Relaxed point defects in SrP2Mg2 (P-3m1)

Each is one defect in a periodic cell, named by the atoms that it adds and removes. Nearby atoms may have rearranged, and its site needn't be the most stable one. Unless it was free, the lattice is the bulk crystal's, which may come from another functional.

Rb in place of one Sr atom (Mg20P20RbSr9, charge +1), loosely relaxed in r2SCAN:
50
Lattice="6.4469 3.7221 7.2561 -4.2979 7.4442 7.2561 -4.2979 -7.4442 7.2561" pbc="T T T"
P -0.29 1.722 2.109
Mg -2.084 -1.106 4.608
Mg -0.058 2.354 4.648
P 2.162 1.246 5.391
P -2.266 1.301 5.529
Sr -2.087 -3.762 7.14
Sr -0.001 0.003 7.272
Sr -2.158 3.784 7.266
Sr 2.234 3.768 7.259
P -2.209 -1.286 9.131
P 2.184 -1.243 9.142
P -4.287 2.578 9.142
P 0.029 2.46 9.196
P 2.013 6.228 9.156
P 4.815 3.173 9.336
P -2.002 6.141 9.262
Mg -0.036 -2.476 9.92
Mg -2.165 1.242 9.92
Mg -4.347 -2.324 10.008
Mg 0.012 4.902 10.003
Mg -4.171 5.081 9.977
Mg -2.133 8.547 9.999
Mg 1.924 1.091 10.057
Mg 3.922 5.242 10.288
Mg -4.245 2.544 11.747
Mg -6.496 -1.258 11.754
Mg 2.191 -1.32 11.792
Mg -2.16 -1.244 11.776
Mg -0.03 2.456 11.863
Mg -2.107 6.191 11.871
Mg 1.96 6.23 11.933
P -6.317 1.279 12.424
P -4.315 -2.54 12.519
P -0.043 -2.444 12.482
P 2.098 8.616 12.466
P -2.157 1.22 12.557
P 2.189 1.224 12.551
P -4.288 4.992 12.602
P -0.037 4.91 12.663
Rb -8.395 -0.074 14.238
Sr -0.033 -0.114 14.491
Sr -4.346 -0.002 14.477
Sr -2.187 3.681 14.506
Sr 2.113 3.7 14.523
Sr 0.032 7.464 14.483
P -0.033 2.424 16.39
P -4.384 2.489 16.415
Mg 0.069 4.978 17.147
Mg -2.235 1.211 17.173
Mg -4.324 2.51 19.058

Rb in place of one Sr atom (Mg38P38RbSr18, charge -1), relaxed in r2SCAN:
95
Lattice="10.7448 -3.7221 -7.2561 -2.149 11.1664 -7.2561 12.8938 0 7.2561" pbc="T T T"
P 10.807 6.167 -12.5
Mg 8.595 4.999 -11.807
Mg 8.599 2.49 -9.95
Mg 6.424 6.192 -9.929
Mg 10.772 6.188 -9.927
Mg 15.058 6.206 -9.942
P 10.747 1.23 -9.19
P 12.923 4.946 -9.153
P 8.6 4.962 -9.169
P 2.143 8.695 -9.187
P 6.446 8.684 -9.167
Rb 10.745 -3.72 -7.254
Sr 8.609 -0.023 -7.257
Sr 12.877 -0.026 -7.254
Sr 6.453 3.721 -7.257
Sr 10.748 3.704 -7.254
Sr 8.594 7.444 -7.261
Sr 12.903 7.443 -7.254
Sr 17.219 7.448 -7.253
Sr 15.054 3.724 -7.248
Sr 4.288 7.453 -7.247
P 4.319 2.491 -5.357
P 10.741 6.178 -5.356
P 15.023 -1.248 -5.322
P 8.593 2.486 -5.32
P 12.9 2.484 -5.318
P 17.18 2.48 -5.319
P 2.149 6.198 -5.317
P 6.444 6.215 -5.323
P 15.035 6.211 -5.316
P 4.304 9.928 -5.316
P 8.599 9.932 -5.341
P 10.739 -1.166 -5.245
P 19.275 6.169 -5.245
Mg 8.622 -2.498 -4.551
Mg 12.857 -2.501 -4.551
Mg 6.455 1.233 -4.568
Mg 15.039 1.23 -4.557
Mg 19.336 1.256 -4.567
Mg 4.302 4.966 -4.567
Mg 8.586 4.962 -4.568
Mg 12.897 4.961 -4.566
Mg 6.462 8.7 -4.56
Mg 10.746 8.659 -4.582
Mg 15.037 8.693 -4.559
Mg 10.746 1.267 -4.528
Mg 17.167 4.956 -4.528
Mg 2.171 8.672 -4.527
Mg 15.027 -1.252 -2.693
Mg 6.453 -1.246 -2.694
Mg 10.744 -1.211 -2.671
Mg 19.318 -1.224 -2.726
Mg 4.323 2.492 -2.725
Mg 8.592 2.487 -2.687
Mg 12.903 2.486 -2.686
Mg 17.188 2.481 -2.686
Mg 2.154 6.192 -2.686
Mg 6.451 6.218 -2.696
Mg 10.743 6.181 -2.725
Mg 15.034 6.215 -2.685
Mg 8.633 9.949 -2.702
Mg 12.867 9.945 -2.702
P 2.214 1.278 -2.008
P 10.75 8.614 -2.008
P 12.89 -2.485 -1.911
P 17.185 -2.48 -1.937
P 6.454 1.237 -1.936
P 15.046 1.232 -1.93
P 19.34 1.25 -1.937
P 10.749 1.269 -1.897
P 4.309 4.968 -1.934
P 8.59 4.964 -1.935
P 12.896 4.962 -1.933
P 17.17 4.957 -1.896
P 6.466 8.696 -1.93
Sr 4.27 -0.001 0.001
Sr 8.587 0.005 0.001
Sr 12.895 0.003 0.008
Sr 17.201 -0.005 -0.005
Sr 6.435 3.724 -0.005
Sr 10.741 3.743 0.001
Sr 15.036 3.727 0.004
Sr 8.612 7.474 0.001
Sr 12.88 7.471 0.004
P 15.044 -1.237 1.915
P 19.346 -1.247 1.935
P 8.567 2.502 1.9
P 12.889 2.486 1.916
P 10.743 6.218 1.938
Mg 6.432 1.242 2.689
Mg 10.717 1.26 2.674
Mg 15.065 1.256 2.676
Mg 12.891 4.958 2.697
Mg 12.895 2.449 4.554
P 10.683 1.281 5.248
